Relaxed structures: Pnma GeSe(001) on Cmce BaSiN2(010)

2 cells of GeSe(001) on 2 of BaSiN2(010), with [010] along [001]; the film is strained by +2.7% and +0.0% in the plane and −0.9% along its normal. The learned potential PET-MAD placed the film on the substrate, for up to three pairs of terminations. DFT then relaxed up to 6 Å on each side of the interface, with the rest of the substrate held and the rest of the film rigid, and the same atoms of each slab alone.

The interface (32 Ba, 40 Ge, 64 N, 40 Se and 32 Si atoms), relaxed in r2SCAN+rVV10:
208
Lattice="0 7.5741 0 -11.1989 0 0 0 0 60.48" pbc="T T F"
Ba -8.394 0.371 7.171
Ba -2.795 0.371 7.171
Ba -11.195 3.434 7.164
Ba -5.595 3.434 7.164
N -5.6 0.67 7.879
N 0 0.67 7.879
N -8.398 3.132 7.88
N -2.798 3.132 7.88
N -9.798 5.685 7.966
N -6.998 5.688 7.963
N -4.199 5.685 7.966
N -1.398 5.688 7.963
Si -8.396 4.818 8.445
Si -2.797 4.818 8.445
Si -11.197 6.558 8.444
Si -5.598 6.558 8.444
Si -11.196 1.087 9.605
Si -5.597 1.087 9.605
Si -8.396 2.716 9.607
Si -2.796 2.716 9.607
N -9.796 1.901 10.168
N -6.998 1.9 10.169
N -4.196 1.901 10.168
N -1.398 1.9 10.169
N -8.396 4.391 10.178
N -2.797 4.391 10.178
N -11.197 6.987 10.175
N -5.598 6.987 10.175
Ba -11.198 4.317 10.901
Ba -5.598 4.317 10.901
Ba -8.395 7.06 10.898
Ba -2.796 7.06 10.898
Ba -5.599 0.492 12.847
Ba 0 0.492 12.847
Ba -8.399 3.295 12.847
Ba -2.8 3.295 12.847
N -8.399 0.611 13.563
N -2.8 0.611 13.563
N -5.599 3.176 13.563
N 0 3.176 13.563
N -9.799 5.681 13.612
N -6.999 5.681 13.612
N -4.2 5.681 13.612
N -1.4 5.681 13.612
Si -5.599 4.85 14.157
Si 0 4.85 14.157
Si -8.399 6.511 14.157
Si -2.8 6.511 14.157
Si -8.399 1.063 15.278
Si -2.8 1.063 15.278
Si -5.599 2.724 15.278
Si 0 2.724 15.278
N -9.799 1.893 15.823
N -6.999 1.893 15.823
N -4.2 1.893 15.823
N -1.4 1.893 15.823
N -5.599 4.398 15.872
N 0 4.398 15.872
N -8.399 6.963 15.872
N -2.8 6.963 15.872
Ba -8.399 4.279 16.588
Ba -2.8 4.279 16.588
Ba -5.599 7.082 16.588
Ba 0 7.082 16.588
Ba -8.399 0.492 18.532
Ba -2.8 0.492 18.532
Ba -5.599 3.295 18.532
Ba 0 3.295 18.532
N -5.599 0.611 19.248
N 0 0.611 19.248
N -8.399 3.176 19.248
N -2.8 3.176 19.248
N -9.799 5.681 19.298
N -6.999 5.681 19.298
N -4.2 5.681 19.298
N -1.4 5.681 19.298
Si -8.399 4.85 19.843
Si -2.8 4.85 19.843
Si -5.599 6.511 19.843
Si 0 6.511 19.843
Si -5.599 1.063 20.963
Si 0 1.063 20.963
Si -8.399 2.724 20.963
Si -2.8 2.724 20.963
N -9.799 1.893 21.508
N -6.999 1.893 21.508
N -4.2 1.893 21.508
N -1.4 1.893 21.508
N -8.399 4.398 21.558
N -2.8 4.398 21.558
N -5.599 6.963 21.558
N 0 6.963 21.558
Ba -5.599 4.279 22.273
Ba 0 4.279 22.273
Ba -8.399 7.082 22.273
Ba -2.8 7.082 22.273
Ba -11.197 0.512 24.23
Ba -5.6 0.519 24.21
Ba -8.403 3.267 24.235
Ba -2.796 3.262 24.221
N -8.413 0.584 24.937
N -2.782 0.581 24.929
N -11.189 3.188 24.949
N -5.605 3.198 24.919
N -9.801 5.673 24.914
N -6.994 5.697 24.946
N -1.403 5.653 24.947
N -4.201 5.683 24.969
Si -11.187 4.865 25.519
Si -5.606 4.863 25.507
Si -8.414 6.481 25.514
Si -2.787 6.487 25.515
Si -8.414 1.012 26.673
Si -2.779 1.017 26.667
Si -11.182 2.764 26.686
Si -5.61 2.756 26.655
N -7.005 1.883 27.11
N -4.193 1.893 27.077
N -1.388 1.892 27.139
N -9.794 1.89 27.163
N -11.172 4.448 27.241
N -5.628 4.423 27.227
N -8.428 6.902 27.229
N -2.764 6.92 27.232
Ba -5.654 7.157 27.827
Ba -2.758 4.175 27.9
Ba -11.186 7.224 28.037
Ba -8.378 4.107 28.081
Ge -4.399 1.762 30.346
Ge -4.356 5.669 30.527
Se -6.681 1.836 31.548
Se -6.65 5.605 31.572
Se -3.325 3.688 31.695
Se -3.411 7.524 31.956
Ge -0.864 7.486 32.146
Ge -0.72 3.72 32.16
Ge -6.32 3.689 33.294
Ge -6.367 7.532 33.296
Se -0.978 1.82 33.825
Se -8.814 3.71 33.845
Se -0.984 5.601 33.846
Se -8.843 7.495 33.838
Ge -3.56 1.838 34.464
Ge -3.558 5.598 34.462
Ge -9.063 1.815 35.57
Ge -9.06 5.6 35.574
Se -3.239 7.505 36.132
Se -6.569 1.812 36.222
Se -3.228 3.718 36.168
Se -6.569 5.599 36.222
Ge -0.734 3.728 36.706
Ge -0.734 7.514 36.706
Ge -6.333 3.71 37.933
Ge -6.333 7.497 37.933
Se -0.973 1.832 38.416
Se -0.973 5.619 38.416
Se -8.841 3.699 38.491
Se -8.841 7.486 38.491
Ge -3.481 1.812 38.97
Ge -3.481 5.599 38.97
Ge -9.08 1.799 40.199
Ge -9.08 5.586 40.199
Se -3.24 3.714 40.679
Se -3.24 7.501 40.679
Se -6.569 1.812 40.753
Se -6.569 5.599 40.753
Ge -0.734 3.728 41.236
Ge -0.734 7.514 41.236
Ge -6.333 3.71 42.464
Ge -6.333 7.497 42.464
Se -0.973 1.832 42.946
Se -0.973 5.619 42.946
Se -8.841 3.699 43.021
Se -8.841 7.486 43.021
Ge -3.481 1.812 43.501
Ge -3.481 5.599 43.501
Ge -9.08 1.799 44.729
Ge -9.08 5.586 44.729
Se -3.24 3.714 45.21
Se -3.24 7.501 45.21
Se -6.569 1.812 45.284
Se -6.569 5.599 45.284
Ge -0.734 3.728 45.767
Ge -0.734 7.514 45.767
Ge -6.333 3.71 46.995
Ge -6.333 7.497 46.995
Se -0.973 1.832 47.477
Se -0.973 5.619 47.477
Se -8.841 3.699 47.552
Se -8.841 7.486 47.552
Ge -3.448 1.825 48.158
Ge -3.448 5.612 48.158
Ge -9.148 1.803 49.229
Ge -9.148 5.59 49.229
Se -6.619 1.808 49.863
Se -3.184 3.719 49.859
Se -6.619 5.595 49.863
Se -3.184 7.506 49.859
Ge -0.679 3.72 50.396
Ge -0.679 7.507 50.396
Ge -6.392 3.704 51.541
Ge -6.392 7.491 51.541
Se -8.944 3.714 51.944
Se -8.944 7.501 51.944
Se -0.974 1.827 52.098
Se -0.974 5.614 52.098
Ge -9.942 1.822 53.328
Ge -9.942 5.609 53.328

The strained slab of Pnma GeSe(001) alone (40 Ge and 40 Se atoms), relaxed in r2SCAN+rVV10:
80
Lattice="0 7.5741 0 -11.1989 0 0 0 0 36" pbc="T T F"
Ge -4.303 1.824 6.541
Ge -4.304 5.611 6.54
Se -6.552 1.819 7.748
Se -6.553 5.606 7.748
Se -3.341 3.719 7.953
Se -3.34 7.504 7.953
Ge -0.769 3.717 8.3
Ge -0.767 7.503 8.298
Ge -6.24 3.711 9.467
Ge -6.24 7.499 9.466
Se -0.974 1.822 9.997
Se -8.751 3.707 9.969
Se -0.975 5.611 9.997
Se -8.751 7.494 9.969
Ge -3.532 1.826 10.624
Ge -3.533 5.612 10.625
Ge -9.018 1.812 11.683
Ge -9.018 5.599 11.684
Se -3.208 3.719 12.311
Se -3.208 7.506 12.31
Se -6.538 1.808 12.365
Se -6.538 5.595 12.365
Ge -0.703 3.724 12.849
Ge -0.703 7.511 12.849
Ge -6.303 3.706 14.076
Ge -6.303 7.493 14.076
Se -0.942 1.828 14.559
Se -8.81 3.694 14.634
Se -0.942 5.615 14.559
Se -8.81 7.481 14.634
Ge -3.45 1.808 15.113
Ge -3.45 5.595 15.113
Ge -9.049 1.795 16.342
Ge -9.049 5.582 16.342
Se -3.209 3.71 16.822
Se -3.209 7.497 16.822
Se -6.538 1.808 16.896
Se -6.538 5.595 16.896
Ge -0.703 3.724 17.38
Ge -0.703 7.511 17.38
Ge -6.303 3.706 18.607
Ge -6.303 7.493 18.607
Se -0.942 1.828 19.09
Se -0.942 5.615 19.09
Se -8.81 3.694 19.165
Se -8.81 7.481 19.165
Ge -3.45 1.808 19.644
Ge -3.45 5.595 19.644
Ge -9.049 1.795 20.873
Ge -9.049 5.582 20.873
Se -6.538 1.808 21.427
Se -3.209 3.71 21.353
Se -6.538 5.595 21.427
Se -3.209 7.497 21.353
Ge -0.703 3.724 21.911
Ge -0.703 7.511 21.911
Ge -6.303 3.706 23.138
Ge -6.303 7.493 23.138
Se -0.942 1.828 23.621
Se -0.942 5.615 23.621
Se -8.81 3.694 23.696
Se -8.81 7.481 23.696
Ge -3.417 1.821 24.302
Ge -3.417 5.608 24.302
Ge -9.117 1.799 25.372
Ge -9.117 5.586 25.372
Se -6.588 1.804 26.006
Se -3.153 3.715 26.002
Se -6.588 5.591 26.006
Se -3.153 7.502 26.002
Ge -0.648 3.716 26.54
Ge -0.648 7.503 26.54
Ge -6.361 3.7 27.684
Ge -6.361 7.487 27.684
Se -8.913 3.71 28.087
Se -8.913 7.497 28.087
Se -0.943 1.823 28.241
Se -0.943 5.61 28.241
Ge -9.911 1.818 29.471
Ge -9.911 5.605 29.471
